Relaxed structures from a DFT study of these cases:
- MoCl5 adsorbed on a full inhibitor layer of methanesulfonic acid (bound by MeSO3H + OH* → CH3SO3* + H2O; 3.6 per nm²) on amorphous Al2O3 with 7.2 OH per nm²
- the reaction [CH3O3S]* + MoCl5 → Cl* + [CH3O3S]MoCl4 at a full inhibitor layer of methanesulfonic acid (bound by MeSO3H + OH* → CH3SO3* + H2O; 3.6 per nm²) on amorphous Al2O3 with 7.2 OH per nm²
- the reaction O-H* + MoCl5 → O-MoCl4* + HCl at a full inhibitor layer of methanesulfonic acid (bound by MeSO3H + OH* → CH3SO3* + H2O; 3.6 per nm²) on amorphous Al2O3 with 7.2 OH per nm²
- the reaction MoCl5 → MoCl4* + Cl* at a full inhibitor layer of methanesulfonic acid (bound by MeSO3H + OH* → CH3SO3* + H2O; 3.6 per nm²) on amorphous Al2O3 with 7.2 OH per nm²
- MoCl5 adsorbed on a full inhibitor layer of methanesulfonic acid (bound by MeSO3H + OH* → CH3SO3* + H2O; 3.6 per nm²), less one molecule per cell, on amorphous Al2O3 with 7.2 OH per nm²
- the reaction MoCl5 → MoCl4* + Cl* at a full inhibitor layer of methanesulfonic acid (bound by MeSO3H + OH* → CH3SO3* + H2O; 3.6 per nm²), less one molecule per cell, on amorphous Al2O3 with 7.2 OH per nm²
- the reaction O-H* + MoCl5 → O-MoCl4* + HCl at a full inhibitor layer of methanesulfonic acid (bound by MeSO3H + OH* → CH3SO3* + H2O; 3.6 per nm²), less one molecule per cell, on amorphous Al2O3 with 7.2 OH per nm²
- the reaction [CH3O3S]* + MoCl5 → Cl* + [CH3O3S]MoCl4 at a full inhibitor layer of methanesulfonic acid (bound by MeSO3H + OH* → CH3SO3* + H2O; 3.6 per nm²), less one molecule per cell, on amorphous Al2O3 with 7.2 OH per nm²

They can include metastable forms and reference structures, such as a clean host or a free molecule. Learned potentials proposed many of the starting structures, and made any amorphous part.

A slab (Al36C3Cl4H19MoO67S3, net moment 1 μB), relaxed in r2SCAN+rVV10 with the first 52 atoms held:
133
Lattice="10.3634 0 0 -0.0736 10.699 0 0 0 27.5" pbc="T T F"
H 0.559 4.656 6
H 9.607 0.713 6.199
H 5.632 10.403 6.731
O 0.467 5.129 6.829
O 9.748 10.666 6.761
H 9.216 6.821 7.071
O 5.081 10.394 7.52
H 5.85 3.325 7.611
H 1.074 0.032 7.696
O 8.667 6.339 7.703
O 9.895 2.857 7.856
O 7.309 9.059 7.923
O 7.394 1.112 8.008
O 5.21 2.731 8.013
O 2.407 3.369 8.13
Al 9.449 4.684 8.081
Al 1.776 5.05 8.104
O 2.843 6.349 8.106
Al 8.641 10.293 8.097
O 1.708 0.529 8.281
Al 1.059 2.227 8.485
Al 5.694 1.061 8.626
O 7.882 4.029 8.639
O 9.609 8.793 8.656
Al 8.473 2.212 8.85
Al 5.698 9.097 8.78
Al 8.071 7.672 8.858
O 3.776 9.044 9.201
Al 3.864 3.176 9.336
O 0.419 4.942 9.326
O 9.387 0.712 9.424
Al 3.141 7.388 9.432
O 4.031 1.361 9.509
O 6.329 7.542 9.528
Al 2.936 10.63 9.5
O 5.972 10.427 9.972
Al 6.879 4.149 10.114
O 0.801 2.328 10.245
O 5.134 4.168 10.174
Al 10.305 8.272 10.16
O 1.593 7.613 10.329
O 9.011 7.104 10.36
O 7.605 2.534 10.503
O 2.728 4.054 10.619
Al 0.226 0.58 10.739
O 4.096 6.629 10.674
Al 0.954 4.024 10.781
O 1.936 10.629 10.955
O 7.274 5.504 11.122
Al 5.875 6.843 11.183
O 9.971 9.604 11.252
Al 4.009 4.947 11.604
Al 5.911 10.078 11.627
Al 8.891 5.927 11.72
O 10.053 4.515 11.955
Al 1.965 7.237 12.039
Al 8.038 1.88 12.097
O 9.74 1.346 12.194
O 6.383 8.44 12.213
O 4.442 10.581 12.525
O 6.923 0.561 12.571
O 2.469 5.627 12.575
O 5.223 5.993 12.635
O 0.299 7.464 12.675
O 4.527 3.594 12.759
Al 2.595 10.423 12.771
O 2.725 8.546 12.92
Al 10.105 9.175 12.922
O 7.631 3.205 13.15
O 2.325 1.573 13.235
O 8.633 5.987 13.485
Al 0.53 1.415 13.569
O 0.826 10.37 13.571
Al 3.565 2.61 13.824
Al 6.043 3.47 13.787
Al 5.601 0.417 13.858
Al 9.525 4.32 13.868
Al 7.083 8.468 13.921
O 8.814 8.663 13.951
Al 2.216 5.384 14.309
Al 5.116 6.191 14.341
Al 9.917 7.005 14.417
O 5.128 1.963 14.487
O 10.215 2.714 14.48
O 0.523 5.453 14.547
Al 2.734 8.337 14.725
O 3.434 6.652 14.834
O 6.387 9.899 14.813
O 3.319 10.036 14.785
O 2.832 3.822 14.891
O 6.449 7.173 14.908
O 5.931 4.751 14.966
O 1.015 8.046 15.178
O 8.553 4.288 15.398
Al 7.483 5.697 15.598
H 3.053 10.524 15.588
O 8.191 1.251 15.68
H 2.466 3.655 15.84
H 0.681 8.741 15.808
O 8.893 6.846 15.908
Al 8.991 2.728 16.042
Al 7.282 10.603 16.189
O 0.093 9.939 16.735
H 9.142 7.123 16.804
H 4.98 3.576 17.028
O 2.067 3.802 17.243
O 8.126 9.462 17.227
O 5.941 0.161 17.336
O 10.321 2.595 17.253
Cl 3.578 8.288 17.315
O 7.047 5.482 17.366
Cl 2.862 0.667 17.521
H 10.124 5.367 17.453
O 7.67 3.111 17.557
S 9.558 9.429 17.757
S 0.91 3.435 18.074
C 5.217 3.787 18.068
S 6.916 4.221 18.185
O 9.825 8.09 18.221
Mo 4.628 10.165 18.318
H 4.632 4.629 18.433
C 0.073 4.942 18.406
H 9.371 0.837 18.748
H 5.044 2.915 18.697
H 0.784 5.604 18.897
H 9.586 4.745 19.056
C 9.56 10.543 19.112
O 1.227 2.774 19.301
Cl 5.748 8.574 19.525
H 0.207 10.565 19.516
O 7.257 4.46 19.552
H 8.846 10.177 19.848
Cl 4.468 0.657 20.233

A slab (Al36C3Cl5H20MoO67S3, net moment 1 μB), relaxed in r2SCAN+rVV10 with the first 52 atoms held:
135
Lattice="10.3634 0 0 -0.0736 10.699 0 0 0 27.5" pbc="T T F"
H 0.559 4.656 6
H 9.607 0.713 6.199
H 5.632 10.403 6.731
O 0.467 5.129 6.829
O 9.748 10.666 6.761
H 9.216 6.821 7.071
O 5.081 10.394 7.52
H 5.85 3.325 7.611
H 1.074 0.032 7.696
O 8.667 6.339 7.703
O 9.895 2.857 7.856
O 7.309 9.059 7.923
O 7.394 1.112 8.008
O 5.21 2.731 8.013
O 2.407 3.369 8.13
Al 9.449 4.684 8.081
Al 1.776 5.05 8.104
O 2.843 6.349 8.106
Al 8.641 10.293 8.097
O 1.708 0.529 8.281
Al 1.059 2.227 8.485
Al 5.694 1.061 8.626
O 7.882 4.029 8.639
O 9.609 8.793 8.656
Al 8.473 2.212 8.85
Al 5.698 9.097 8.78
Al 8.071 7.672 8.858
O 3.776 9.044 9.201
Al 3.864 3.176 9.336
O 0.419 4.942 9.326
O 9.387 0.712 9.424
Al 3.141 7.388 9.432
O 4.031 1.361 9.509
O 6.329 7.542 9.528
Al 2.936 10.63 9.5
O 5.972 10.427 9.972
Al 6.879 4.149 10.114
O 0.801 2.328 10.245
O 5.134 4.168 10.174
Al 10.305 8.272 10.16
O 1.593 7.613 10.329
O 9.011 7.104 10.36
O 7.605 2.534 10.503
O 2.728 4.054 10.619
Al 0.226 0.58 10.739
O 4.096 6.629 10.674
Al 0.954 4.024 10.781
O 1.936 10.629 10.955
O 7.274 5.504 11.122
Al 5.875 6.843 11.183
O 9.971 9.604 11.252
Al 4.009 4.947 11.604
Al 8.877 5.923 11.715
Al 5.956 10.133 11.672
O 10.092 4.584 11.953
Al 2.001 7.255 12.041
Al 8.084 1.802 12.069
O 9.81 1.309 12.214
O 6.375 8.426 12.207
O 7.133 0.428 12.5
O 2.493 5.649 12.592
O 5.214 5.987 12.632
Al 2.559 10.452 12.636
O 4.435 10.545 12.595
O 0.362 7.526 12.746
O 4.533 3.549 12.762
O 2.807 8.572 12.902
Al 10.096 9.205 12.915
O 7.643 3.042 13.208
O 2.339 1.468 13.335
O 8.704 6.009 13.504
O 0.95 10.248 13.541
Al 0.43 1.256 13.741
Al 3.534 2.595 13.826
Al 6.045 3.308 13.792
Al 9.728 4.435 13.852
Al 7.1 8.486 13.874
O 8.846 8.692 14.021
Al 5.15 0.14 14.231
O 0.141 2.902 14.319
Al 2.309 5.43 14.337
Al 5.202 6.143 14.351
Al 9.981 7.078 14.446
O 5.039 1.861 14.528
O 0.62 5.566 14.599
Al 2.819 8.329 14.649
O 3.529 6.694 14.847
O 6.535 9.993 14.78
O 2.899 3.865 14.894
O 6.077 4.696 14.861
O 6.528 7.168 14.867
O 9.464 0.795 14.996
O 3.705 9.858 15.103
O 1.145 8.078 15.268
O 8.713 4.233 15.382
Al 7.598 5.621 15.497
Al 7.967 0.148 15.573
Al 9.233 2.561 15.634
H 2.543 3.611 15.816
H 3.201 10.349 15.817
O 8.997 6.804 15.961
O 7.588 1.785 16.154
H 1.115 8.143 16.24
H 8.706 7.553 16.494
H 6.924 2.27 16.693
O 2.207 0.308 16.828
H 0.094 5.29 17.133
O 10.146 2.518 17.19
O 2.108 3.279 17.197
O 4.604 5.375 17.248
O 7.041 5.541 17.261
Cl 7.89 9.496 17.366
O 5.982 3.366 17.654
S 5.82 4.809 17.779
O 2.02 8.76 17.776
S 0.866 3.23 17.958
S 1.822 10.182 17.985
C 0.288 4.88 18.124
O 0.392 10.466 18.392
H 1.066 5.44 18.639
H 9.729 4.864 18.703
H 3.863 10.606 18.998
C 2.901 0.015 19.32
Cl 8.371 1.319 19.336
O 1.002 2.645 19.265
Cl 9.788 7.823 19.263
H 2.65 1.056 19.519
C 5.877 5.177 19.505
H 5.819 6.256 19.627
Mo 9.2 9.994 19.622
H 6.804 4.788 19.922
H 5.017 4.692 19.963
H 2.622 10.081 20.181
Cl 7.388 9.258 20.823
Cl 0.05 10.422 21.461

A slab (Al36C2ClH17O64S2), relaxed in r2SCAN+rVV10 with the first 52 atoms held:
122
Lattice="10.3634 0 0 -0.0736 10.699 0 0 0 27.5" pbc="T T F"
H 0.559 4.656 6
H 9.607 0.713 6.199
H 5.632 10.403 6.731
O 0.467 5.129 6.829
O 9.748 10.666 6.761
H 9.216 6.821 7.071
O 5.081 10.394 7.52
H 5.85 3.325 7.611
H 1.074 0.032 7.696
O 8.667 6.339 7.703
O 9.895 2.857 7.856
O 7.309 9.059 7.923
O 7.394 1.112 8.008
O 5.21 2.731 8.013
O 2.407 3.369 8.13
Al 9.449 4.684 8.081
Al 1.776 5.05 8.104
O 2.843 6.349 8.106
Al 8.641 10.293 8.097
O 1.708 0.529 8.281
Al 1.059 2.227 8.485
Al 5.694 1.061 8.626
O 7.882 4.029 8.639
O 9.609 8.793 8.656
Al 8.473 2.212 8.85
Al 5.698 9.097 8.78
Al 8.071 7.672 8.858
O 3.776 9.044 9.201
Al 3.864 3.176 9.336
O 0.419 4.942 9.326
O 9.387 0.712 9.424
Al 3.141 7.388 9.432
O 4.031 1.361 9.509
O 6.329 7.542 9.528
Al 2.936 10.63 9.5
O 5.972 10.427 9.972
Al 6.879 4.149 10.114
O 0.801 2.328 10.245
O 5.134 4.168 10.174
Al 10.305 8.272 10.16
O 1.593 7.613 10.329
O 9.011 7.104 10.36
O 7.605 2.534 10.503
O 2.728 4.054 10.619
Al 0.226 0.58 10.739
O 4.096 6.629 10.674
Al 0.954 4.024 10.781
O 1.936 10.629 10.955
O 7.274 5.504 11.122
Al 5.875 6.843 11.183
O 9.971 9.604 11.252
Al 4.009 4.947 11.604
Al 5.897 10.077 11.638
Al 8.886 5.929 11.714
O 10.075 4.57 11.942
Al 1.994 7.248 12.047
Al 8.058 1.849 12.083
O 9.748 1.286 12.213
O 6.411 8.447 12.221
O 6.908 0.563 12.545
O 2.485 5.635 12.582
O 5.215 6.008 12.64
O 4.441 10.542 12.612
O 4.524 3.579 12.74
O 0.345 7.489 12.715
Al 2.57 10.447 12.679
O 2.786 8.561 12.926
Al 10.119 9.17 12.911
O 7.622 3.111 13.186
O 2.322 1.48 13.301
O 8.681 6.008 13.488
O 0.933 10.253 13.548
Al 0.402 1.264 13.748
Al 3.554 2.569 13.788
Al 6.032 3.428 13.778
Al 5.643 0.407 13.908
Al 9.656 4.435 13.859
Al 7.111 8.48 13.934
O 8.864 8.658 14.01
O 0.077 2.912 14.313
Al 2.271 5.371 14.32
Al 5.154 6.194 14.361
O 5.113 1.949 14.473
Al 9.929 7.052 14.463
O 0.59 5.562 14.593
Al 2.762 8.3 14.689
O 6.647 10.021 14.805
O 2.861 3.807 14.864
O 6.006 4.748 14.904
O 3.455 6.648 14.858
O 6.481 7.191 14.908
O 9.461 0.795 14.987
O 3.621 9.733 15.189
O 1.056 8.095 15.297
O 8.635 4.222 15.39
Al 9.171 2.547 15.647
H 2.416 3.322 15.649
Al 7.528 5.614 15.601
Al 8.073 0.062 15.745
H 0.725 8.859 15.787
O 8.931 6.776 15.973
H 3.536 10.117 16.066
O 7.567 1.725 16.162
H 8.719 7.534 16.537
O 1.959 2.276 16.614
H 6.915 2.188 16.733
H 0.816 4.909 17.005
O 9.991 2.494 17.261
O 6.928 5.526 17.327
O 4.497 5.28 17.432
Cl 8.468 9.525 17.421
O 5.941 3.299 17.624
S 1.056 2.676 17.71
C 1.218 4.424 17.897
S 5.759 4.72 17.861
H 2.274 4.657 18.036
H 0.633 4.715 18.767
O 1.293 2.023 18.957
C 5.904 4.977 19.6
H 5.807 6.041 19.801
H 6.872 4.604 19.927
H 5.1 4.418 20.075

A molecule (CCl4H3MoO3S, net moment 1 μB), relaxed in r2SCAN+rVV10:
13
CCl4H3MoO3S
C 0.413 2.351 -0.037
S 0.59 0.753 -0.761
O -0.109 0.721 -2.011
O 1.968 0.363 -0.715
O -0.213 -0.104 0.286
H -0.645 2.598 0.01
H 0.94 3.046 -0.688
H 0.862 2.338 0.953
Mo -0.642 -2.024 0.5
Cl 1.518 -2.483 0.665
Cl -1.706 -1.998 -1.442
Cl -1.234 -4.202 0.906
Cl -1.741 -1.358 2.335
